Relaxed point defects in Sr3CdB8S16 (P2)

Each is one defect in a periodic cell, named by the atoms that it adds and removes. Nearby atoms may have rearranged, and its site needn't be the most stable one. Unless it was free, the lattice is the bulk crystal's, which may come from another functional.

Cd in place of one S atom (B16Cd3S31Sr6, charge -2), loosely relaxed in r2SCAN:
56
Lattice="0 10.3962 0 -10.1613 5.1981 -0.025 -0.0283 5.1981 10.175" pbc="T T T"
Sr -10.149 15.507 -0.012
Sr -0.035 5.199 0.051
Sr -5.066 7.796 0.06
S -7.711 9.008 1.036
S -7.595 14.259 1.04
S -2.585 6.445 1.142
S -2.5 11.65 1.088
B -7.691 10.331 2.449
S -6.268 11.61 2.376
B -7.569 5.171 2.477
S -9.083 6.404 2.5
S -6.218 6.507 2.538
B -7.695 7.741 2.514
B -2.493 10.326 2.513
S -9.111 11.674 2.495
B -7.657 12.946 2.476
B -2.492 12.934 2.541
S -3.969 3.785 2.568
S -1.112 3.871 2.551
B -2.604 5.145 2.581
B -2.524 7.723 2.599
S -1.069 9.006 2.552
S -3.93 9.066 2.58
S -7.733 9.069 3.893
S -2.391 11.615 3.938
S -7.592 14.252 3.889
S -2.617 6.429 4.002
Cd -4.972 10.688 4.964
Sr -0.089 5.149 5.074
Sr -10.081 15.565 5.092
Cd -5.145 13.444 5.172
S -7.878 11.861 6.166
S -2.396 9.085 6.285
S -2.567 14.245 6.274
S -7.601 16.865 6.25
Cd -5.782 8.98 6.834
B -7.967 10.672 7.522
S -3.958 6.514 7.601
S -8.908 9.098 7.586
B -7.707 13.083 7.645
S -1.098 6.422 7.674
B -2.485 7.759 7.662
B -2.489 10.369 7.72
S -1.054 11.691 7.705
B -2.498 12.967 7.725
S -6.234 14.298 7.669
S -9.117 14.352 7.711
B -7.637 15.626 7.693
B -2.585 15.576 7.677
B -7.498 18.118 7.721
S -3.905 11.661 7.802
S -7.669 11.701 9.03
S -2.535 9.03 9.13
S -2.552 14.291 9.134
S -7.673 16.863 9.159
Sr -5.124 18.103 10.106

Cd in place of one S atom (B16Cd3S31Sr6, charge -4), loosely relaxed in r2SCAN:
56
Lattice="0 10.3962 0 -10.1613 5.1981 -0.025 -0.0283 5.1981 10.175" pbc="T T T"
Sr -0.024 10.363 0.034
S -7.653 9.054 1.018
S -7.687 14.239 1.024
S -2.503 6.482 1.058
S -2.511 11.672 1.069
S -6.282 6.473 2.407
B -7.66 10.364 2.443
B -2.483 2.557 2.52
S -3.931 3.835 2.454
S -1.081 3.89 2.525
B -2.554 5.168 2.479
S -9.127 6.449 2.527
B -7.714 7.767 2.47
B -2.494 7.771 2.504
S -3.926 9.063 2.46
B -2.531 10.375 2.517
S -9.142 11.643 2.46
S -6.273 11.67 2.49
B -7.721 12.942 2.464
B -7.667 15.538 2.463
S -1.073 9.074 2.558
S -2.572 6.457 3.925
S -7.718 9.084 3.866
S -2.53 11.661 3.935
S -7.702 14.225 3.875
Cd -5.037 15.193 5.043
Cd -4.937 8.191 5.089
Sr -10.135 10.414 5.09
Sr -10.091 15.551 5.141
Cd -7.057 16.967 5.854
S -2.43 9.098 6.255
S -7.644 11.649 6.253
S -2.457 14.282 6.264
B -7.613 7.968 7.609
S -3.904 11.704 7.607
B -7.718 15.414 7.563
S -3.892 6.518 7.664
S -1.046 6.477 7.684
B -2.448 7.794 7.673
S -9.128 9.155 7.692
B -7.672 10.438 7.741
B -2.51 10.401 7.669
S -1.04 11.689 7.666
B -7.744 12.935 7.654
B -2.478 12.981 7.663
S -9.206 14.192 7.666
S -6.288 14.156 7.676
B -2.509 15.593 7.677
S -6.195 9.248 7.89
S -7.661 16.859 8.837
S -2.519 9.091 9.107
S -2.557 14.276 9.111
S -7.771 11.727 9.159
Sr -5.121 12.901 10.121
Sr -10.122 15.59 10.109
Sr -5.158 18.088 10.154

Cd in place of one S atom (B16Cd3S31Sr6, charge +3, atomic moments summing to 0.5 μB), loosely relaxed in r2SCAN:
56
Lattice="0 10.3962 0 -10.1613 5.1981 -0.025 -0.0283 5.1981 10.175" pbc="T T T"
Sr -0.052 5.116 0.085
Sr -5.049 7.801 0.114
Sr -0.052 10.399 0.112
Sr -5.053 12.949 0.064
S -2.557 6.452 1.145
S -7.624 9.045 1.214
S -2.582 11.652 1.176
S -7.558 14.309 1.215
S -4.005 3.853 2.621
S -1.144 3.854 2.583
B -2.59 5.153 2.571
B -2.499 7.756 2.571
S -1.103 9.062 2.57
B -2.567 10.337 2.6
B -7.57 10.367 2.613
S -9.015 11.675 2.581
S -6.152 11.662 2.572
B -2.549 12.948 2.612
B -7.593 12.969 2.622
S -9.001 6.458 2.653
S -6.133 6.52 2.73
B -7.617 7.798 2.696
S -3.971 9.022 2.663
B -7.545 15.583 2.672
S -2.501 6.457 4.007
S -2.515 11.637 4.031
S -7.524 9.112 4.093
S -7.57 14.26 4.08
Cd -4.816 7.35 4.943
Cd -4.972 11.296 5.041
Sr -0.024 5.126 5.072
Sr -0.049 10.304 5.123
Cd -5.101 14.157 5.093
S -2.714 9.096 6.176
S -7.627 11.688 6.219
S -2.64 14.26 6.164
S -7.61 16.935 6.237
S -4.106 6.536 7.505
S -1.216 6.452 7.614
B -2.608 7.783 7.583
S -1.209 11.656 7.65
B -7.592 13.04 7.636
B -2.627 12.96 7.617
B -2.674 15.581 7.576
S -8.989 9.126 7.686
B -2.669 10.366 7.653
B -7.937 10.661 7.66
S -4.082 11.657 7.673
S -9.006 14.32 7.653
S -6.142 14.301 7.652
B -7.551 15.586 7.661
B -8.038 17.94 7.665
S -2.628 9.04 9.049
S -2.633 14.297 9.017
S -7.67 11.721 9.1
S -7.686 16.906 9.107

Cd in place of one S atom (B16Cd3S31Sr6, charge +1, atomic moments summing to 0.6 μB), relaxed in r2SCAN:
56
Lattice="0 10.3962 0 -10.1613 5.1981 -0.025 -0.0283 5.1981 10.175" pbc="T T T"
Sr -0.031 0.06 0.044
Sr -5.052 12.945 0.077
S -2.555 6.464 1.125
S -7.598 9.108 1.103
S -2.539 11.711 1.148
S -7.624 14.293 1.104
B -7.562 5.209 2.516
S -6.172 6.515 2.519
B -7.612 7.81 2.544
B -2.512 7.772 2.542
S -3.976 9.074 2.509
S -1.12 9.103 2.54
B -7.553 10.416 2.533
S -9.029 11.685 2.516
B -7.608 12.98 2.539
S -3.994 3.868 2.646
S -1.129 3.908 2.574
B -2.587 5.205 2.596
S -9.028 6.493 2.574
B -2.581 10.407 2.572
S -6.158 11.723 2.595
B -2.521 12.975 2.611
S -2.573 6.517 3.993
S -7.56 9.105 3.977
S -2.602 11.676 4.015
S -7.548 14.3 3.976
Cd -4.881 8.437 4.863
Cd -5.036 13.642 5.046
Sr -0.036 5.24 5.052
Sr -0.062 10.362 5.061
Cd -6.695 6.432 5.665
S -7.622 11.688 6.116
S -2.657 9.068 6.183
S -2.641 14.292 6.176
B -7.682 12.997 7.501
S -6.183 14.249 7.504
S -9.032 14.377 7.51
B -7.56 15.593 7.469
S -1.181 6.465 7.62
B -2.606 7.766 7.627
S -9.091 9.102 7.649
B -2.667 10.398 7.607
B -7.641 10.47 7.57
S -4.047 11.72 7.555
S -1.177 11.654 7.593
B -2.586 12.971 7.597
B -2.651 15.583 7.641
S -4.046 6.49 7.669
S -6.23 9.128 7.701
B -7.654 8.068 8.049
S -7.612 16.85 8.939
S -2.604 9.093 9.04
S -7.71 11.752 8.988
S -2.57 14.26 9.047
Sr -5.108 12.93 10.133
Sr -0.04 10.368 10.169

Cd in place of one S atom (B16Cd3S31Sr6, charge -1, atomic moments summing to 0.5 μB), loosely relaxed in r2SCAN:
56
Lattice="0 10.3962 0 -10.1613 5.1981 -0.025 -0.0283 5.1981 10.175" pbc="T T T"
Sr -0.018 5.223 0.045
Sr -0.014 10.317 0.049
Sr -5.063 7.808 0.08
S -7.704 9.008 1.055
S -2.499 11.656 1.106
S -7.58 14.262 1.058
S -2.587 6.447 1.164
S -6.241 11.606 2.365
S -1.11 3.883 2.545
B -7.54 5.17 2.5
S -9.059 6.392 2.53
B -7.676 7.735 2.538
B -7.672 10.33 2.462
B -2.49 10.331 2.529
S -9.086 11.676 2.511
B -7.628 12.941 2.483
S -3.967 3.785 2.613
B -2.602 5.156 2.606
S -6.197 6.507 2.561
B -2.53 7.723 2.622
S -1.073 9.003 2.563
S -3.931 9.075 2.603
B -2.478 12.94 2.557
S -7.715 9.072 3.914
S -7.543 14.232 3.918
S -2.626 6.435 4.028
S -2.367 11.628 3.954
Cd -4.929 10.76 4.853
Sr -0.131 5.136 5.057
Cd -5.102 13.534 5.148
Sr -10.098 15.529 5.089
S -7.868 11.766 6.194
S -7.606 16.867 6.192
S -2.44 9.095 6.284
S -2.627 14.241 6.27
Cd -5.783 8.958 6.696
S -3.984 6.536 7.613
S -9.015 9.064 7.61
B -8.041 10.631 7.581
B -7.686 13.045 7.635
S -6.205 14.261 7.614
B -7.589 15.619 7.638
B -7.614 18.135 7.618
S -1.122 6.412 7.661
B -2.495 7.766 7.66
B -2.5 10.371 7.726
S -1.07 11.698 7.693
B -2.529 12.961 7.729
S -9.07 14.345 7.691
B -2.622 15.58 7.674
S -3.925 11.65 7.828
S -7.686 11.679 9.047
S -2.513 9.033 9.134
S -2.579 14.296 9.127
S -7.61 16.906 9.074
Sr -5.069 18.133 10.148

Cd in place of one S atom (B16Cd3S31Sr6, charge -3, atomic moments summing to 0.6 μB), loosely relaxed in r2SCAN:
56
Lattice="0 10.3962 0 -10.1613 5.1981 -0.025 -0.0283 5.1981 10.175" pbc="T T T"
Sr -0.033 10.35 0.009
Sr -5.111 12.903 0.032
S -7.657 9.061 1.018
S -7.692 14.238 1.031
S -2.513 6.476 1.064
S -2.514 11.673 1.087
S -6.281 6.473 2.404
B -7.666 10.369 2.448
S -3.928 3.839 2.49
S -1.079 3.884 2.528
B -2.543 5.167 2.491
S -9.128 6.453 2.512
B -7.714 7.768 2.464
B -2.49 7.767 2.505
S -3.931 9.057 2.48
S -1.08 9.077 2.547
B -2.536 10.38 2.532
S -9.15 11.644 2.461
S -6.278 11.674 2.51
B -7.728 12.941 2.473
B -2.478 12.948 2.542
B -7.669 15.542 2.46
S -2.538 6.463 3.928
S -7.712 9.08 3.865
S -7.704 14.236 3.878
S -2.535 11.657 3.956
Cd -4.924 8.233 4.994
Cd -4.995 15.13 4.977
Sr -10.141 10.408 5.075
Sr -10.12 15.571 5.1
Cd -6.871 6.543 5.908
S -2.48 9.08 6.239
S -7.63 11.656 6.24
S -2.481 14.293 6.243
S -9.093 9.109 7.65
S -3.935 11.704 7.591
S -1.071 11.678 7.636
B -7.734 12.951 7.63
B -2.505 12.975 7.638
S -9.162 14.258 7.615
B -7.667 15.469 7.615
S -3.921 6.507 7.706
S -1.075 6.473 7.667
B -2.486 7.786 7.672
B -7.585 7.943 7.702
B -7.665 10.438 7.718
B -2.548 10.398 7.651
S -6.275 14.177 7.7
B -2.538 15.585 7.678
S -6.193 9.239 7.899
S -7.658 16.868 8.932
S -2.538 9.094 9.094
S -7.794 11.735 9.131
S -2.556 14.258 9.097
Sr -5.121 12.89 10.13
Sr -10.161 15.586 10.112

B in place of one S atom (B17Cd2S31Sr6, charge +1), loosely relaxed in r2SCAN:
56
Lattice="0 10.3962 0 -10.1613 5.1981 -0.025 -0.0283 5.1981 10.175" pbc="T T T"
Sr -0.075 5.089 0.032
Sr -5.063 12.848 0.042
Sr -10.147 15.503 -0.024
Sr -5.105 7.764 0.123
S -7.658 9.066 1.074
S -7.57 14.249 1.076
S -2.579 6.427 1.185
S -2.537 11.612 1.17
B -7.558 5.189 2.484
S -9.062 6.418 2.481
B -7.664 7.747 2.523
B -7.621 10.362 2.511
S -9.059 11.679 2.504
B -7.602 12.942 2.522
S -4.001 3.8 2.626
S -1.137 3.831 2.594
B -2.588 5.138 2.624
S -6.196 6.497 2.591
S -1.13 9.021 2.564
B -2.577 10.327 2.612
S -6.187 11.643 2.551
B -2.532 12.898 2.625
B -2.53 7.691 2.653
S -3.99 9.012 2.654
S -7.668 9.053 3.929
S -7.565 14.282 3.944
S -2.6 11.614 4.04
S -2.591 6.4 4.056
Cd -5.092 9.532 4.971
Sr -10.152 10.378 5.03
Cd -5.166 14.23 5.016
Sr -0.05 10.352 5.051
S -7.188 11.859 6.103
S -7.626 16.907 6.131
S -2.575 8.972 6.201
S -2.751 14.18 6.166
B -5.762 10.676 6.787
S -8.99 14.273 7.538
B -7.982 17.957 7.532
S -1.209 6.312 7.612
S -4.087 6.46 7.593
B -2.594 7.657 7.608
S -8.643 9.26 7.564
B -2.677 10.218 7.634
S -1.321 11.596 7.64
B -2.709 12.901 7.589
B -7.507 13.04 7.606
S -6.105 14.382 7.63
B -2.741 15.511 7.619
B -7.583 15.586 7.558
B -7.175 10.505 7.666
S -4.207 11.452 7.74
S -7.6 11.768 9.039
S -2.657 14.176 9.019
S -7.734 16.907 8.998
S -2.6 8.941 9.07

B in place of one S atom (B17Cd2S31Sr6, charge +3), loosely relaxed in r2SCAN:
56
Lattice="0 10.3962 0 -10.1613 5.1981 -0.025 -0.0283 5.1981 10.175" pbc="T T T"
Sr -5.052 7.652 -0.01
Sr -0.044 5.02 0.08
Sr -5.077 12.817 0.114
Sr -10.127 15.632 0.088
S -2.51 6.416 1.113
S -2.46 11.741 1.133
S -7.515 9.093 1.181
S -7.534 14.296 1.161
S -3.903 9.076 2.391
B -2.462 7.759 2.496
S -1.056 9.068 2.518
B -2.498 10.402 2.53
B -7.495 5.206 2.591
B -2.562 5.187 2.614
S -8.951 6.487 2.595
S -6.077 6.507 2.635
B -7.531 7.782 2.607
B -7.441 10.403 2.607
S -8.94 11.644 2.569
B -7.543 12.965 2.593
B -2.479 12.954 2.645
S -3.961 3.849 2.664
S -1.097 3.896 2.655
S -6.074 11.723 2.689
S -2.562 6.531 3.982
S -2.567 11.622 3.998
S -7.542 14.287 4.027
S -7.423 9.077 4.069
Cd -4.926 8.285 4.635
Sr -0.077 10.342 5.028
Sr -10.129 10.477 5.05
Cd -5.126 13.949 5.001
S -2.795 8.97 6.091
S -7.475 11.752 6.173
S -2.575 14.309 6.155
S -7.66 16.912 6.183
B -6.127 10.736 7.149
S -4.506 11.415 7.101
B -2.983 10.29 7.476
S -4.143 6.445 7.588
B -2.728 7.73 7.588
S -1.448 11.548 7.577
B -7.629 13.033 7.613
B -2.188 13.216 7.565
S -9.041 14.303 7.576
S -6.15 14.289 7.566
B -7.581 15.564 7.578
B -2.693 15.627 7.617
B -8.081 17.884 7.621
S -1.244 6.492 7.651
S -8.941 9.113 7.685
B -7.57 10.356 7.773
S -2.834 9.103 8.959
S -2.516 14.251 9.012
S -7.711 11.762 9.076
S -7.713 16.844 9.056

B in place of one S atom (B17Cd2S31Sr6, charge -1), loosely relaxed in r2SCAN:
56
Lattice="0 10.3962 0 -10.1613 5.1981 -0.025 -0.0283 5.1981 10.175" pbc="T T T"
Sr -0.001 0.035 0.039
S -2.535 6.502 1.148
S -7.614 9.108 1.06
S -7.615 14.294 1.069
S -2.54 11.725 1.157
S -6.183 6.535 2.448
B -7.568 5.21 2.485
S -9.041 6.48 2.544
B -7.647 7.818 2.507
B -7.537 10.403 2.51
S -9.018 11.69 2.51
S -6.153 11.718 2.505
B -7.587 12.977 2.507
S -3.975 3.887 2.644
S -1.115 3.935 2.564
B -2.575 5.229 2.597
B -2.548 7.821 2.583
S -3.981 9.09 2.591
S -1.111 9.112 2.581
B -2.59 10.404 2.595
B -2.492 12.974 2.627
S -7.577 9.079 3.933
S -7.548 14.309 3.935
S -2.603 6.52 4.018
S -2.552 11.696 4.025
Sr -0.018 5.22 5.065
Cd -5.075 14.426 5.083
Sr -10.164 15.596 5.104
Cd -5.628 7.003 5.254
S -7.67 11.656 6.109
S -2.56 9.119 6.225
S -2.608 14.342 6.218
B -7.473 16.877 6.677
B -7.684 7.934 7.438
B -7.683 15.41 7.422
S -6.219 9.133 7.511
B -7.726 12.89 7.524
S -6.255 14.166 7.454
S -1.071 6.5 7.643
B -2.465 7.847 7.647
S -9.12 9.137 7.618
B -7.63 10.415 7.565
B -2.563 10.426 7.628
S -3.965 11.735 7.62
S -1.091 11.732 7.626
B -2.547 13.001 7.639
S -9.143 14.214 7.6
B -2.555 5.247 7.679
S -3.907 6.571 7.719
S -7.46 16.843 8.778
S -7.635 11.689 9.019
S -2.5 9.141 9.092
S -2.53 14.31 9.078
Sr -5.063 13.03 10.139
Sr -10.144 15.644 10.133
Sr -5.074 7.866 10.155

B in place of one S atom (B17Cd2S31Sr6, charge -3), relaxed in r2SCAN:
56
Lattice="0 10.3962 0 -10.1613 5.1981 -0.025 -0.0283 5.1981 10.175" pbc="T T T"
Sr -0.028 5.266 0.003
Sr -5.081 7.87 0.078
S -7.716 9.054 1.011
S -7.633 14.334 1.015
S -2.58 6.51 1.112
S -2.532 11.68 1.057
S -6.272 11.697 2.26
B -7.672 10.408 2.384
B -7.669 13.007 2.427
B -2.457 2.594 2.483
S -3.944 3.822 2.526
S -1.083 3.938 2.482
B -7.568 5.206 2.492
B -2.595 5.189 2.538
S -9.076 6.458 2.508
S -6.215 6.55 2.55
B -7.682 7.786 2.487
S -1.072 9.073 2.526
B -2.504 10.393 2.526
S -9.116 11.722 2.459
B -2.52 7.782 2.583
S -3.932 9.111 2.637
S -7.695 9.148 3.839
S -2.32 11.713 3.901
S -7.55 14.259 3.875
S -2.583 6.467 3.971
Cd -5.059 12.212 4.953
Sr -0.045 5.187 5.068
Sr -10.052 15.581 5.073
Cd -5.459 9.515 5.561
S -2.518 9.158 6.221
S -2.589 14.281 6.233
S -7.486 16.777 6.236
S -7.83 11.766 6.311
S -8.864 9.045 7.487
B -6.725 9.105 7.454
B -2.6 5.225 7.616
S -1.111 6.483 7.601
S -3.976 6.559 7.551
B -2.524 7.807 7.595
S -1.066 11.722 7.647
B -2.527 10.425 7.683
B -7.528 10.518 7.733
B -7.74 13.023 7.71
B -2.507 13.021 7.681
S -6.23 14.199 7.658
S -9.133 14.338 7.685
B -7.591 15.533 7.666
B -7.466 18.032 7.661
S -3.914 11.722 7.823
S -2.529 9.076 9.074
S -2.544 14.343 9.09
S -7.617 16.806 9.125
S -7.687 11.753 9.181
Sr -5.167 7.888 9.994
Sr -10.176 10.374 10.102

B in place of one S atom (B17Cd2S31Sr6, charge +2, atomic moments summing to 0.6 μB), loosely relaxed in r2SCAN:
56
Lattice="0 10.3962 0 -10.1613 5.1981 -0.025 -0.0283 5.1981 10.175" pbc="T T T"
Sr -5.053 7.648 0.028
Sr -10.129 15.609 0.047
Sr -0.087 5.025 0.05
Sr -5.065 12.851 0.085
S -7.593 9.037 1.092
S -7.571 14.25 1.091
S -2.555 6.413 1.194
S -2.519 11.68 1.186
B -7.53 5.176 2.513
S -9.009 6.44 2.543
B -7.581 7.729 2.54
B -7.562 10.359 2.506
S -9.024 11.641 2.484
B -7.595 12.931 2.526
S -6.139 6.466 2.588
B -2.513 7.714 2.627
S -3.974 9.027 2.565
S -1.117 9.044 2.552
B -2.564 10.353 2.594
S -6.156 11.65 2.583
S -3.987 3.822 2.714
S -1.121 3.848 2.663
B -2.568 5.162 2.673
B -2.517 12.916 2.679
S -7.585 9.057 3.961
S -7.576 14.25 3.958
S -2.567 6.461 4.065
S -2.605 11.602 4.056
Cd -5.109 9.301 4.9
Sr -0.083 10.335 5.044
Sr -10.119 10.485 5.047
Cd -5.149 14.145 5.027
S -7.345 11.715 6.09
S -7.641 16.874 6.121
S -2.726 9.024 6.159
S -2.521 14.314 6.207
B -5.943 10.539 6.879
S -4.432 11.456 7.414
S -8.988 14.236 7.524
S -6.102 14.288 7.53
B -7.564 15.533 7.523
B -8.052 17.87 7.549
S -4.096 6.464 7.621
B -2.68 7.751 7.625
S -8.837 9.128 7.614
B -2.901 10.329 7.555
S -1.364 11.577 7.639
B -7.547 12.969 7.557
B -2.156 13.225 7.622
S -1.199 6.502 7.668
B -7.396 10.348 7.658
B -2.654 15.642 7.656
S -2.756 9.086 9.029
S -7.635 11.699 9.001
S -7.709 16.82 8.991
S -2.503 14.271 9.066

B in place of one S atom (B17Cd2S31Sr6, charge -2, atomic moments summing to 0.5 μB), loosely relaxed in r2SCAN:
56
Lattice="0 10.3962 0 -10.1613 5.1981 -0.025 -0.0283 5.1981 10.175" pbc="T T T"
Sr -0.033 5.202 0.002
Sr -5.069 7.813 0.036
S -2.535 6.54 1.077
S -7.658 9.113 1.057
S -2.553 11.722 1.058
S -7.619 14.325 1.068
B -2.555 2.649 2.483
S -3.995 3.905 2.489
S -1.129 3.94 2.517
B -7.595 5.233 2.518
B -2.607 5.229 2.516
S -9.105 6.491 2.471
B -7.703 7.807 2.493
B -2.523 7.815 2.545
S -3.968 9.105 2.53
S -1.114 9.146 2.53
B -7.661 10.421 2.483
B -2.586 10.415 2.495
S -9.101 11.734 2.48
S -6.241 11.735 2.497
B -7.682 13.047 2.523
S -6.237 6.572 2.576
S -2.597 6.515 3.942
S -7.771 9.121 3.888
S -2.55 11.739 3.922
S -7.607 14.32 3.931
Cd -5.052 11.48 5.006
Sr -0.026 5.289 5.074
Sr -10.084 15.667 5.059
Cd -5.435 8.799 5.604
S -2.406 9.148 6.185
S -7.584 11.777 6.244
S -2.538 14.35 6.175
S -7.519 16.811 6.26
S -3.956 6.615 7.528
B -2.581 5.26 7.579
S -1.087 6.518 7.637
B -2.488 7.848 7.595
S -8.863 9.105 7.555
B -6.757 9.079 7.561
B -2.518 10.455 7.592
S -3.928 11.772 7.588
S -1.068 11.754 7.638
B -2.49 13.074 7.593
S -9.072 14.312 7.64
B -7.457 10.548 7.696
B -7.625 13.053 7.677
S -6.163 14.269 7.669
B -7.57 15.54 7.684
B -7.527 18.023 7.709
S -2.582 9.152 9.031
S -2.569 14.36 9.034
S -7.649 11.769 9.136
S -7.647 16.808 9.161
Sr -5.154 7.842 10.062
Sr -10.166 10.374 10.109
